Relaxed surfaces of FeCo6Ge (P-6m2)

Miller indices refer to the conventional cell with roughly a = 5.0 Å, c = 4.1 Å. A slab's termination, or an adsorbate's site, needn't be the most stable one. Unless it was free, the lattice is the bulk crystal's, which may come from another functional.

A (10-13) slab (48 Co, 8 Fe and 8 Ge atoms, net moment 106.5 μB), relaxed in r2SCAN with the first 24 atoms held:
64
Lattice="5.0083 0 0 2.5042 13.6447 0 0 0 24.149" pbc="T T F"
Co 2.504 3.373 10.335
Ge 5.008 3.376 10.334
Co 2.504 9.518 10.549
Fe 5.008 9.509 10.552
Co 1.255 1.309 10.986
Co 3.754 1.309 10.986
Co 3.764 7.436 11.206
Co 6.252 7.436 11.206
Co 2.504 12.881 11.64
Ge 5.008 12.884 11.64
Fe 2.504 5.372 11.857
Co 5.008 5.381 11.854
Co 3.754 10.817 12.292
Co 6.263 10.817 12.292
Co 1.26 3.3 12.511
Co 3.748 3.3 12.511
Ge 2.504 8.748 12.945
Co 5.008 8.745 12.946
Co 2.504 1.245 13.16
Fe 5.008 1.236 13.163
Co 1.25 6.681 13.597
Co 3.759 6.681 13.597
Co 3.748 12.808 13.817
Co 6.269 12.808 13.817
Co 1.244 0.12 7.207
Co 3.764 0.12 7.207
Co 1.23 6 7.468
Co 3.779 6 7.468
Ge 5.008 11.587 7.506
Fe 2.504 3.978 7.808
Co 2.504 11.648 7.822
Co 5.008 4.061 7.99
Co 3.767 9.647 8.449
Co 6.249 9.647 8.449
Co 1.27 2.026 8.524
Co 3.739 2.026 8.524
Ge 2.504 7.591 8.882
Co 5.008 7.555 8.963
Fe 2.504 13.636 9.23
Co 5.008 13.619 9.259
Co 1.266 5.455 9.698
Co 3.742 5.455 9.698
Co 3.764 11.582 9.893
Co 6.252 11.582 9.893
Ge 5.008 4.586 14.198
Co 2.504 4.654 14.258
Fe 5.008 10.728 14.393
Co 2.504 10.735 14.461
Co 1.262 2.532 14.905
Co 3.746 2.532 14.905
Co 3.767 8.681 15.16
Co 6.25 8.681 15.16
Co 5.008 0.455 15.559
Co 5.008 6.685 15.675
Ge 2.504 0.535 15.751
Fe 2.504 6.747 15.97
Co 3.733 12.048 16.089
Co 6.284 12.048 16.089
Co 1.23 4.663 16.34
Co 3.778 4.663 16.34
Co 5.008 10.027 16.7
Fe 5.008 2.513 16.904
Co 2.504 2.89 16.937
Ge 2.504 9.976 16.932

A (30-31) slab (48 Co, 8 Fe and 8 Ge atoms, net moment 107 μB), relaxed in r2SCAN with the first 24 atoms held:
64
Lattice="5.0083 0 0 2.5042 13.0617 0 0 0 24.368" pbc="T T F"
Fe 0 0 10.479
Co 2.504 0.003 10.47
Co 1.255 2.177 10.478
Co 3.754 2.177 10.478
Co 3.748 8.466 11.166
Co 6.269 8.466 11.166
Co 2.504 10.644 11.164
Ge 5.008 10.645 11.161
Co 2.504 3.877 11.834
Fe 5.008 3.874 11.843
Co 1.255 6.051 11.842
Co 3.754 6.051 11.842
Ge 2.504 1.457 12.525
Co 5.008 1.456 12.528
Co 3.748 12.34 12.529
Co 6.269 12.34 12.529
Fe 5.008 7.748 13.207
Co 2.504 7.751 13.198
Co 3.754 9.925 13.205
Co 6.263 9.925 13.205
Co 1.244 3.152 13.893
Co 3.764 3.152 13.893
Ge 2.504 5.331 13.889
Co 5.008 5.33 13.891
Ge 2.504 12.129 6.952
Co 5.008 12.116 7.141
Co 3.779 9.915 7.214
Co 6.238 9.915 7.214
Fe 2.504 5.231 7.774
Co 3.754 7.548 7.768
Co 6.263 7.548 7.768
Co 5.008 5.385 7.863
Ge 5.008 2.873 8.245
Co 1.258 0.707 8.414
Co 3.75 0.707 8.414
Co 2.504 2.828 8.46
Co 5.008 9.142 9.124
Co 3.743 11.4 9.098
Co 6.273 11.4 9.098
Fe 2.504 9.178 9.161
Co 1.266 4.515 9.79
Co 3.743 4.515 9.79
Ge 5.008 6.724 9.848
Co 2.504 6.77 9.771
Co 1.22 0.788 14.618
Co 3.788 0.788 14.618
Co 2.504 11.654 14.567
Fe 5.008 11.676 14.588
Ge 2.504 9.26 15.214
Co 3.721 7.042 15.28
Co 6.296 7.042 15.28
Co 5.008 9.278 15.251
Fe 2.504 2.511 15.881
Co 5.008 2.417 15.976
Co 1.211 4.607 15.963
Co 3.797 4.607 15.963
Co 2.504 0.1 16.572
Co 3.783 10.886 16.613
Co 6.233 10.886 16.613
Ge 5.008 0.003 16.743
Co 5.008 6.346 17.107
Co 3.78 8.465 17.187
Co 6.237 8.465 17.187
Fe 2.504 6.133 17.319

A (30-32) slab (54 Co, 9 Fe and 9 Ge atoms, net moment 120.3 μB), relaxed in r2SCAN with the first 32 atoms held:
72
Lattice="5.0083 0 0 0 15.0681 0 0 0 24.1918" pbc="T T F"
Ge 0 6.702 10.027
Co 2.504 6.7 10.029
Co 0 9.218 10.019
Fe 2.504 9.213 10.027
Co 1.25 11.309 10.616
Co 3.759 11.309 10.616
Co 1.244 13.817 10.621
Co 3.764 13.817 10.621
Co 0 0.845 11.211
Ge 2.504 0.847 11.209
Fe 0 3.358 11.209
Co 2.504 3.363 11.201
Co 1.255 5.454 11.799
Co 3.754 5.454 11.799
Co 1.26 7.962 11.804
Co 3.748 7.962 11.804
Ge 0 10.06 12.391
Co 2.504 10.058 12.393
Co 0 12.576 12.383
Fe 2.504 12.571 12.391
Co 1.244 2.107 12.986
Co 3.764 2.107 12.986
Co 1.25 14.667 12.981
Co 3.759 14.667 12.981
Co 0 4.203 13.575
Ge 2.504 4.205 13.573
Fe 0 6.716 13.573
Co 2.504 6.721 13.565
Co 1.255 8.812 14.163
Co 3.754 8.812 14.163
Co 1.26 11.32 14.168
Co 3.748 11.32 14.168
Co 1.267 1.255 7.186
Co 3.741 1.255 7.186
Co 1.22 13.985 7.185
Co 3.789 13.985 7.185
Ge 0 3.469 7.365
Fe 2.504 5.823 7.618
Co 2.504 3.367 7.674
Co 0 5.949 7.774
Co 1.262 8.021 8.263
Co 3.747 8.021 8.263
Co 1.208 10.399 8.326
Co 3.8 10.399 8.326
Ge 2.504 12.49 8.708
Co 0 12.539 8.784
Fe 0 0.024 8.89
Co 2.504 0.018 8.894
Co 1.221 2.186 9.39
Co 3.787 2.186 9.39
Co 1.257 4.581 9.404
Co 3.752 4.581 9.404
Ge 0 13.458 14.723
Co 0 0.846 14.754
Fe 2.504 0.89 14.799
Co 2.504 13.48 14.78
Co 1.221 2.941 15.345
Co 3.787 2.941 15.345
Co 1.22 5.498 15.367
Co 3.788 5.498 15.367
Co 0 7.578 15.867
Co 2.504 10.004 15.915
Fe 0 10.053 15.859
Ge 2.504 7.533 16.018
Co 1.258 12.185 16.427
Co 3.751 12.185 16.427
Co 1.281 14.651 16.525
Co 3.727 14.651 16.525
Fe 2.504 4.246 16.928
Co 0 4.097 17.023
Co 2.504 1.793 17.106
Ge 0 1.619 17.241

A (10-11) slab (24 Co, 4 Fe and 4 Ge atoms, net moment 53.2 μB), relaxed in r2SCAN with the first 12 atoms held:
32
Lattice="5.0083 0 0 2.5042 5.9732 0 0 0 25.0755" pbc="T T F"
Co 3.748 4.395 10.553
Co 6.269 4.395 10.553
Ge 2.504 0.362 11.544
Co 5.008 0.36 11.546
Co 2.504 2.831 12.035
Fe 5.008 2.824 12.041
Co 3.754 4.761 13.034
Co 6.263 4.761 13.034
Co 1.244 1.246 13.536
Co 3.764 1.246 13.536
Ge 2.504 3.186 14.526
Co 5.008 3.184 14.528
Co 3.721 5.296 7.176
Co 6.295 5.296 7.176
Co 1.306 1.559 7.65
Co 3.702 1.559 7.65
Ge 5.008 3.55 8.342
Co 2.504 3.548 8.456
Co 2.504 0.021 9.12
Fe 5.008 0.028 9.102
Co 1.243 2.028 10.024
Co 3.766 2.028 10.024
Co 2.504 5.625 15.02
Fe 5.008 5.702 15.074
Co 1.238 1.598 16
Co 3.771 1.598 16
Co 3.789 4.103 16.552
Co 6.228 4.103 16.552
Co 2.504 0.085 17.482
Ge 2.504 5.96 17.599
Fe 2.504 2.539 17.834
Co 5.008 2.434 17.884
